Relaxed surfaces of LaBaAg2O4 (P4/mmm)

Miller indices refer to the conventional cell with roughly a = 4.3 Å, c = 7.1 Å. A slab's termination, or an adsorbate's site, needn't be the most stable one. Unless it was free, the lattice is the bulk crystal's, which may come from another functional.

A (101) slab (12 Ag, 6 Ba, 6 La and 24 O atoms), relaxed in r2SCAN:
48
Lattice="8.1323 0 0 0 8.6204 0 0 0 26.765" pbc="T T F"
Ba 2.811 0 8.196
Ag 8.098 2.182 8.581
Ag 8.098 6.438 8.581
O 0.295 0 8.796
O 7.637 4.31 8.799
O 4.668 1.947 8.955
O 4.668 6.674 8.955
La 5.455 4.31 9.615
La 5.883 0 9.939
O 3.36 0 10.721
O 7.219 2 10.75
Ag 3.37 2.156 10.7
Ag 3.37 6.465 10.7
O 7.219 6.621 10.75
O 3.284 4.31 10.868
Ba 0.51 4.31 11.311
Ba 0.689 0 11.603
O 5.931 4.31 12.204
Ag 6.034 2.163 12.448
Ag 6.034 6.458 12.448
O 5.958 0 12.492
O 2.298 2.087 12.581
O 2.298 6.533 12.581
La 3.506 4.31 13.306
La 3.621 0 13.459
O 4.829 2.223 14.184
O 4.829 6.397 14.184
Ag 1.093 2.148 14.317
O 1.169 4.31 14.273
Ag 1.093 6.473 14.317
O 1.196 0 14.561
Ba 6.438 4.31 15.162
Ba 6.617 0 15.454
O 3.843 0 15.897
O 8.041 2.31 16.015
O 3.768 4.31 16.044
O 8.041 6.31 16.015
Ag 3.757 2.154 16.065
Ag 3.757 6.466 16.065
La 1.244 4.31 16.826
La 1.672 0 17.15
O 2.459 2.364 17.81
O 2.459 6.257 17.81
O 7.622 0 17.966
O 6.832 4.31 17.969
Ag 7.161 2.128 18.184
Ag 7.161 6.492 18.184
Ba 4.316 4.31 18.569

A (101) slab (6 Ag, 3 Ba, 3 La and 12 O atoms), relaxed in r2SCAN with the first 11 atoms held:
24
Lattice="4.3102 0 0 0 8.1323 0 0 0 26.5769" pbc="T T F"
O 2.155 4.864 11.367
O 0 1.121 11.568
Ag 2.155 1.099 11.555
Ba 0 6.487 12.381
O 0 3.722 13.194
Ag 2.155 3.743 13.208
O 2.155 8.111 13.396
La 0 1.279 14.209
O 2.155 2.58 15.022
Ag 2.155 6.947 15.21
O 0 6.968 15.223
Ag 2.155 3.618 7.907
O 0 3.325 8.206
Ba 0 0.693 8.863
Ag 2.155 6.176 9.417
O 2.155 2.035 9.696
O 0 6.261 9.717
La 0 3.702 10.491
Ba 0 4.28 16.054
O 0 1.485 16.647
Ag 2.155 1.512 16.878
O 2.155 5.637 16.879
La 0 7.506 17.746
O 2.155 0.01 18.426

A (201) slab (24 Ag, 12 Ba, 12 La and 48 O atoms), relaxed in r2SCAN:
96
Lattice="8.6204 0 0 0 14.4502 0 0 0 28.1419" pbc="T T F"
Ag 2.168 8.239 8.204
Ag 6.452 8.239 8.204
La 0 0.139 8.252
O 1.665 1.648 8.272
O 6.956 1.648 8.272
O 0 8.18 8.496
O 4.31 8.153 8.578
Ba 4.31 2.69 8.777
Ba 0 3.572 8.768
Ag 2.231 12.439 9.335
Ag 6.389 12.439 9.335
O 2.433 4.936 9.443
O 6.187 4.936 9.443
O 0 12.459 9.362
O 4.31 12.252 9.752
La 4.31 6.327 10.039
La 0 6.66 10.268
Ag 2.186 0.856 10.398
Ag 6.435 0.856 10.398
Ba 0 10.026 10.473
O 0 0.656 10.604
O 2.008 8.019 10.597
O 6.612 8.019 10.597
O 4.31 0.999 10.697
Ba 4.31 9.775 10.729
O 0 4.35 11.324
Ag 2.17 4.303 11.463
Ag 6.451 4.303 11.463
O 2.064 11.656 11.57
O 6.556 11.656 11.57
O 4.31 4.391 11.811
La 4.31 13.126 11.957
La 0 13.074 12.053
O 4.31 7.419 12.436
O 2.169 0.136 12.582
O 6.451 0.136 12.582
O 0 7.232 12.642
Ag 2.169 7.461 12.589
Ag 6.452 7.461 12.589
Ba 0 1.92 12.982
Ba 4.31 1.938 13.108
O 1.961 3.832 13.546
O 6.659 3.832 13.546
Ag 2.144 11.001 13.547
Ag 6.477 11.001 13.547
O 0 11.032 13.59
O 4.31 11.082 13.596
La 4.31 5.359 14.034
La 0 5.234 14.108
O 0 13.961 14.546
O 2.349 6.761 14.596
O 6.272 6.761 14.596
Ag 2.167 14.043 14.595
O 4.31 14.011 14.552
Ag 6.454 14.043 14.595
Ba 0 8.656 15.034
Ba 4.31 8.673 15.16
O 4.31 3.361 15.5
Ag 2.142 3.132 15.553
Ag 6.479 3.132 15.553
O 2.141 10.457 15.56
O 6.479 10.457 15.56
O 0 3.174 15.706
La 4.31 11.969 16.089
La 0 11.917 16.185
O 0 6.202 16.331
O 2.246 13.387 16.572
O 6.374 13.387 16.572
Ag 2.141 6.29 16.679
Ag 6.48 6.29 16.679
O 4.31 6.243 16.818
Ba 0 0.818 17.412
O 0 9.594 17.445
O 2.302 2.575 17.544
O 6.318 2.575 17.544
O 4.31 9.938 17.538
Ba 4.31 0.568 17.669
Ag 2.125 9.737 17.744
Ag 6.496 9.737 17.744
La 4.31 3.933 17.874
La 0 4.267 18.103
O 0 12.791 18.39
O 1.877 5.657 18.699
O 6.743 5.657 18.699
Ag 2.079 12.605 18.807
O 4.31 12.585 18.78
Ag 6.541 12.605 18.807
Ba 4.31 7.021 19.374
Ba 0 7.904 19.365
O 0 2.44 19.564
O 4.31 2.413 19.646
Ag 2.142 2.355 19.938
Ag 6.478 2.355 19.938
O 2.645 8.945 19.87
O 5.975 8.945 19.87
La 4.31 10.454 19.89

A (103) slab (24 Ag, 12 Ba, 12 La and 48 O atoms), relaxed in r2SCAN with the first 34 atoms held:
96
Lattice="8.6204 0 0 0 14.6546 0 0 0 27.9698" pbc="T T F"
Ba 0 8.671 11.957
Ba 4.31 8.671 11.957
O 2.155 3.967 12.296
O 6.465 3.967 12.296
O 0 11.473 12.631
Ag 2.155 11.461 12.609
O 4.31 11.473 12.631
Ag 6.465 11.461 12.609
La 0 14.097 12.971
La 4.31 14.097 12.971
O 0 2.065 13.31
Ag 2.155 2.077 13.332
O 4.31 2.065 13.31
Ag 6.465 2.077 13.332
O 2.155 9.572 13.646
O 6.465 9.572 13.646
Ba 0 4.868 13.985
Ba 4.31 4.868 13.985
O 2.155 0.164 14.324
O 6.465 0.164 14.324
Ag 2.155 7.658 14.637
Ag 6.465 7.658 14.637
O 0 7.67 14.66
O 4.31 7.67 14.66
La 0 10.294 14.999
La 4.31 10.294 14.999
O 0 12.917 15.338
O 4.31 12.917 15.338
Ag 2.155 12.929 15.361
Ag 6.465 12.929 15.361
O 2.155 5.769 15.674
O 6.465 5.769 15.674
Ba 0 1.065 16.013
Ba 4.31 1.065 16.013
O 2.154 7.065 7.922
O 6.466 7.065 7.922
Ba 0 1.488 8.182
Ag 2.201 4.141 8.322
Ag 6.419 4.141 8.322
O 0 4.098 8.385
La 0 6.551 8.529
La 4.31 6.61 8.601
O 4.31 4.19 8.713
Ag 2.151 8.85 9.135
Ag 6.47 8.85 9.135
O 0 8.801 9.312
O 4.31 8.923 9.265
O 1.797 2.329 9.731
O 6.824 2.329 9.731
Ba 0 11.78 10.048
Ba 4.31 11.731 10.05
O 0 14.61 10.365
O 2.143 10.406 10.464
O 6.477 10.406 10.464
Ag 2.128 0.434 10.564
Ag 6.492 0.434 10.564
O 4.31 0.638 10.729
La 4.31 2.931 10.782
La 0 3.377 11
O 0 5.924 11.027
Ag 2.183 5.98 11.142
Ag 6.437 5.98 11.142
O 4.31 6.219 11.096
O 2.273 13.37 11.675
O 6.347 13.37 11.675
O 2.037 11.021 16.295
O 6.583 11.021 16.295
Ag 2.127 3.756 16.827
Ag 6.494 3.756 16.827
O 0 3.517 16.873
O 4.31 3.812 16.943
La 4.31 6.358 16.97
La 0 6.805 17.188
O 0 9.098 17.24
Ag 2.182 9.302 17.406
Ag 6.438 9.302 17.406
O 2.167 13.984 17.506
O 6.453 13.984 17.506
O 4.31 9.78 17.605
Ba 4.31 12.61 17.922
Ba 0 12.659 17.919
O 2.514 7.407 18.239
O 6.107 7.407 18.239
O 0 0.813 18.705
O 4.31 0.934 18.658
Ag 2.16 0.885 18.835
Ag 6.461 0.885 18.835
O 0 5.546 19.256
La 0 3.126 19.368
La 4.31 3.185 19.441
Ag 2.109 5.595 19.648
O 4.31 5.638 19.585
Ag 6.511 5.595 19.648
Ba 4.31 8.247 19.788
O 2.156 2.671 20.048
O 6.464 2.671 20.048

A (102) slab (8 Ag, 4 Ba, 4 La and 16 O atoms), relaxed in r2SCAN with the first 14 atoms held:
32
Lattice="4.3102 0 0 0 11.0394 0 0 0 26.2731" pbc="T T F"
O 0 3.583 11.642
Ag 2.155 3.599 11.662
La 0 0.942 11.79
Ba 0 6.462 11.79
O 0 9.341 11.939
Ag 2.155 9.325 11.919
O 2.155 1.9 12.988
O 2.155 7.658 13.285
O 0 0.218 14.334
Ag 2.155 0.233 14.354
Ba 0 3.096 14.483
La 0 8.616 14.483
O 0 5.975 14.631
Ag 2.155 5.959 14.612
O 2.155 3.601 8.328
Ag 2.155 6.99 8.942
La 0 4.103 9.146
O 0 7.072 9.086
Ag 2.155 1.641 9.203
Ba 0 9.675 9.218
O 0 1.548 9.44
O 2.155 10.871 10.37
O 2.155 5.383 10.6
O 2.155 4.175 15.673
O 2.155 9.727 15.903
O 0 8.01 16.833
La 0 5.456 17.127
Ag 2.155 7.918 17.07
Ba 0 10.922 17.055
O 0 2.486 17.187
Ag 2.155 2.568 17.331
O 2.155 5.957 17.945
